Relaxed structures from a DFT study of these cases:
- Fe (Im-3m)
- pseudomorphic Fe on Ir(111)

They can include metastable forms and reference structures, such as a clean host or a free molecule. Learned potentials proposed many of the starting structures, and made any amorphous part.

Whole layers (FeIr8, net moment 3.3 μB), relaxed in r2SCAN+rVV10 with the first 2 atoms held:
9
Lattice="2.7111 0 0 1.3555 2.3478 0 0 0 37.5" pbc="T T F"
Ir 1.355 0.783 2
Ir 2.711 1.565 4.214
Ir 0 0 6.407
Ir 1.356 0.783 8.629
Ir 2.712 1.565 10.844
Ir 0.001 0 13.059
Ir 1.356 0.783 15.258
Ir 2.712 1.566 17.507
Fe 0.001 0 19.589

Whole layers (FeIr8, net moment 3.3 μB), relaxed in r2SCAN+rVV10 with the first 2 atoms held:
9
Lattice="2.7111 0 0 1.3555 2.3478 0 0 0 37.5" pbc="T T F"
Ir 1.355 0.783 2
Ir 2.711 1.565 4.214
Ir 0 0 6.408
Ir 1.356 0.783 8.63
Ir 2.712 1.565 10.844
Ir 0.001 0 13.059
Ir 1.356 0.783 15.265
Ir 2.712 1.566 17.495
Fe 1.356 0.783 19.572

Whole layers (FeIr8, net moment 2.8 μB), relaxed in PBEsol with the first 2 atoms held:
9
Lattice="2.7085 0 0 1.3542 2.3456 0 0 0 37.4648" pbc="T T F"
Ir 1.354 0.782 1.998
Ir 2.708 1.564 4.21
Ir 4.061 2.345 6.402
Ir 1.351 0.78 8.621
Ir 2.705 1.562 10.833
Ir 4.058 2.343 13.044
Ir 1.349 0.779 15.255
Ir 2.702 1.561 17.476
Fe 1.347 0.778 19.499

Whole layers (FeIr8, net moment 2.9 μB), relaxed in rev-vdW-DF2 with the first 2 atoms held:
9
Lattice="2.7288 0 0 1.3644 2.3632 0 0 0 37.7456" pbc="T T F"
Ir 1.364 0.788 2.013
Ir 2.729 1.575 4.241
Ir 0.001 0 6.449
Ir 1.365 0.788 8.684
Ir 2.73 1.576 10.912
Ir 0.002 0.001 13.14
Ir 1.366 0.789 15.366
Ir 2.731 1.577 17.604
Fe 1.366 0.789 19.654

Whole layers (FeIr8, net moment 3 μB), relaxed in RPBE with the first 2 atoms held:
9
Lattice="2.7481 0 0 1.374 2.3799 0 0 0 38.0126" pbc="T T F"
Ir 1.374 0.793 2.027
Ir 2.748 1.587 4.271
Ir 0 0 6.493
Ir 1.375 0.794 8.745
Ir 2.749 1.587 10.989
Ir 0.001 0.001 13.234
Ir 1.376 0.795 15.474
Ir 2.75 1.588 17.728
Fe 1.376 0.795 19.819

Whole layers (Fe2Ir8, net moment 6.3 μB), relaxed in r2SCAN+rVV10 with the first 2 atoms held:
10
Lattice="2.7111 0 0 1.3555 2.3478 0 0 0 37.5" pbc="T T F"
Ir 1.355 0.783 2
Ir 2.711 1.565 4.214
Ir 0.001 0.001 6.408
Ir 1.357 0.784 8.63
Ir 2.714 1.567 10.844
Ir 0.004 0.002 13.06
Ir 1.36 0.785 15.267
Ir 2.716 1.568 17.496
Fe 1.36 0.786 19.582
Fe 2.716 1.568 21.538

Whole layers (Fe2Ir8, net moment 5.3 μB), relaxed in PBEsol with the first 2 atoms held:
10
Lattice="2.7085 0 0 1.3542 2.3456 0 0 0 37.4648" pbc="T T F"
Ir 1.354 0.782 1.998
Ir 2.708 1.564 4.21
Ir 2.708 0 6.402
Ir 1.353 0.782 8.621
Ir 2.707 1.563 10.833
Ir 4.06 2.345 13.046
Ir 1.352 0.781 15.255
Ir 2.706 1.563 17.471
Fe 1.352 0.781 19.527
Fe 4.061 2.344 21.319

Whole layers (Fe2Ir8, net moment 5.2 μB), relaxed in PBEsol with the first 2 atoms held:
10
Lattice="2.7085 0 0 1.3542 2.3456 0 0 0 37.4648" pbc="T T F"
Ir 1.354 0.782 1.998
Ir 2.708 1.564 4.21
Ir 0 0 6.402
Ir 1.354 0.782 8.621
Ir 2.708 1.564 10.833
Ir 2.708 0 13.046
Ir 1.353 0.786 15.254
Ir 2.708 1.571 17.471
Fe 1.353 0.796 19.527
Fe 2.708 0.673 21.401

Whole layers (Fe2Ir8, net moment 5.5 μB), relaxed in rev-vdW-DF2 with the first 2 atoms held:
10
Lattice="2.7288 0 0 1.3644 2.3632 0 0 0 37.7456" pbc="T T F"
Ir 1.364 0.788 2.013
Ir 2.729 1.575 4.241
Ir 2.728 0 6.45
Ir 1.364 0.787 8.685
Ir 2.728 1.575 10.914
Ir 4.092 2.363 13.144
Ir 1.363 0.787 15.369
Ir 2.727 1.575 17.604
Fe 1.362 0.787 19.679
Fe 4.091 2.362 21.498

Whole layers (Fe2Ir8, net moment 5.3 μB), relaxed in rev-vdW-DF2 with the first 2 atoms held:
10
Lattice="2.7288 0 0 1.3644 2.3632 0 0 0 37.7456" pbc="T T F"
Ir 1.364 0.788 2.013
Ir 2.729 1.575 4.241
Ir 2.727 0.004 6.449
Ir 1.36 0.796 8.685
Ir 2.723 1.587 10.914
Ir 2.722 0.014 13.144
Ir 1.356 0.807 15.367
Ir 2.721 1.597 17.602
Fe 1.357 0.814 19.68
Fe 2.723 0.681 21.585

Whole layers (Fe2Ir8, net moment 5.8 μB), relaxed in RPBE with the first 2 atoms held:
10
Lattice="2.7481 0 0 1.374 2.3799 0 0 0 38.0126" pbc="T T F"
Ir 1.374 0.793 2.027
Ir 2.748 1.587 4.271
Ir 4.121 2.379 6.493
Ir 1.371 0.792 8.746
Ir 2.744 1.585 10.99
Ir 4.116 2.378 13.236
Ir 1.367 0.791 15.475
Ir 2.741 1.584 17.73
Fe 1.367 0.79 19.833
Fe 4.115 2.377 21.741

Whole layers (Fe2Ir8, net moment 5.6 μB), relaxed in RPBE with the first 2 atoms held:
10
Lattice="2.7481 0 0 1.374 2.3799 0 0 0 38.0126" pbc="T T F"
Ir 1.374 0.793 2.027
Ir 2.748 1.587 4.271
Ir 1.374 2.38 6.493
Ir 1.373 0.793 8.745
Ir 2.747 1.585 10.99
Ir 4.12 2.379 13.236
Ir 1.372 0.793 15.474
Ir 2.746 1.592 17.725
Fe 1.373 0.819 19.843
Fe 2.747 0.672 21.822

Whole layers (Fe2Ir8, net moment 6.2 μB), relaxed in r2SCAN+rVV10 with the first 2 atoms held:
10
Lattice="2.7111 0 0 1.3555 2.3478 0 0 0 37.5" pbc="T T F"
Ir 1.355 0.783 2
Ir 2.711 1.565 4.214
Ir 1.355 2.347 6.408
Ir 1.355 0.781 8.63
Ir 2.711 1.563 10.844
Ir 1.355 2.345 13.06
Ir 1.355 0.78 15.267
Ir 2.711 1.562 17.5
Fe 1.355 0.779 19.574
Fe 1.355 2.344 21.495

Whole layers (Fe3Ir8, net moment 8.9 μB), relaxed in r2SCAN+rVV10 with the first 2 atoms held:
11
Lattice="2.7111 0 0 1.3555 2.3478 0 0 0 37.5" pbc="T T F"
Ir 1.355 0.783 2
Ir 2.711 1.565 4.214
Ir 0 0 6.407
Ir 1.355 0.783 8.629
Ir 2.711 1.565 10.843
Ir 2.711 0 13.059
Ir 1.355 0.783 15.265
Ir 2.711 1.565 17.495
Fe 1.355 0.783 19.569
Fe 2.711 0 21.521
Fe 2.711 1.565 23.44

Whole layers (Fe3Ir8, net moment 7.9 μB), relaxed in PBEsol with the first 2 atoms held:
11
Lattice="2.7085 0 0 1.3542 2.3456 0 0 0 37.4648" pbc="T T F"
Ir 1.354 0.782 1.998
Ir 2.708 1.564 4.21
Ir 0 0 6.402
Ir 1.354 0.782 8.621
Ir 2.709 1.563 10.833
Ir 0 0 13.046
Ir 1.354 0.782 15.256
Ir 2.708 1.563 17.479
Fe 1.354 0.781 19.516
Fe 1.354 2.345 21.414
Fe 2.708 1.563 23.257

Whole layers (Fe3Ir8, net moment 8 μB), relaxed in rev-vdW-DF2 with the first 2 atoms held:
11
Lattice="2.7288 0 0 1.3644 2.3632 0 0 0 37.7456" pbc="T T F"
Ir 1.364 0.788 2.013
Ir 2.729 1.575 4.241
Ir 1.365 2.363 6.449
Ir 1.365 0.787 8.685
Ir 2.73 1.574 10.914
Ir 1.365 2.362 13.144
Ir 1.365 0.787 15.369
Ir 2.73 1.574 17.61
Fe 1.365 0.786 19.667
Fe 1.365 2.362 21.584
Fe 2.73 1.574 23.448

Whole layers (Fe3Ir8, net moment 8.4 μB), relaxed in RPBE with the first 2 atoms held:
11
Lattice="2.7481 0 0 1.374 2.3799 0 0 0 38.0126" pbc="T T F"
Ir 1.374 0.793 2.027
Ir 2.748 1.587 4.271
Ir 2.748 0 6.493
Ir 1.373 0.794 8.745
Ir 2.747 1.587 10.989
Ir 2.747 0.001 13.235
Ir 1.373 0.795 15.474
Ir 2.747 1.588 17.731
Fe 1.373 0.795 19.826
Fe 2.747 0.001 21.806
Fe 2.746 1.588 23.729

Whole layers (FeIr8, net moment 3.5 μB), relaxed in r2SCAN+rVV10 with the first 2 atoms held:
9
Lattice="2.7111 0 0 1.3555 2.3478 0 0 0 37.5" pbc="T T F"
Ir 1.355 0.783 2
Ir 2.711 1.565 4.214
Ir 0 0 6.408
Ir 1.355 0.783 8.63
Ir 2.711 1.565 10.846
Ir 0 0 13.049
Ir 1.356 0.783 15.286
Fe 2.711 1.565 17.388
Ir 0 0 19.4

Whole layers (FeIr8, net moment 3 μB), relaxed in r2SCAN+rVV10 with the first 2 atoms held:
9
Lattice="2.7111 0 0 1.3555 2.3478 0 0 0 37.5" pbc="T T F"
Ir 1.355 0.783 2
Ir 2.711 1.565 4.214
Ir 4.066 2.347 6.408
Ir 1.354 0.781 8.631
Ir 2.708 1.564 10.845
Ir 4.063 2.346 13.051
Ir 1.352 0.78 15.281
Fe 2.707 1.563 17.4
Ir 1.351 0.78 19.434

Whole layers (FeIr8, net moment 2.7 μB), relaxed in PBEsol with the first 2 atoms held:
9
Lattice="2.7085 0 0 1.3542 2.3456 0 0 0 37.4648" pbc="T T F"
Ir 1.354 0.782 1.998
Ir 2.708 1.564 4.21
Ir 0 0 6.403
Ir 1.354 0.782 8.623
Ir 2.708 1.564 10.837
Ir 2.708 0 13.044
Ir 1.354 0.782 15.281
Fe 2.708 1.564 17.344
Ir 0 0 19.332

Whole layers (FeIr8, net moment 2.8 μB), relaxed in rev-vdW-DF2 with the first 2 atoms held:
9
Lattice="2.7288 0 0 1.3644 2.3632 0 0 0 37.7456" pbc="T T F"
Ir 1.364 0.788 2.013
Ir 2.729 1.575 4.241
Ir 0 0 6.449
Ir 1.364 0.788 8.684
Ir 2.729 1.575 10.914
Ir 0 0 13.134
Ir 1.364 0.788 15.389
Fe 2.729 1.575 17.468
Ir 0 0 19.475

Whole layers (FeIr8, net moment 3 μB), relaxed in RPBE with the first 2 atoms held:
9
Lattice="2.7481 0 0 1.374 2.3799 0 0 0 38.0126" pbc="T T F"
Ir 1.374 0.793 2.027
Ir 2.748 1.587 4.271
Ir 0 0 6.493
Ir 1.374 0.793 8.746
Ir 2.748 1.587 10.992
Ir 0 0 13.227
Ir 1.374 0.793 15.495
Fe 2.749 1.587 17.616
Ir 0.001 0 19.658
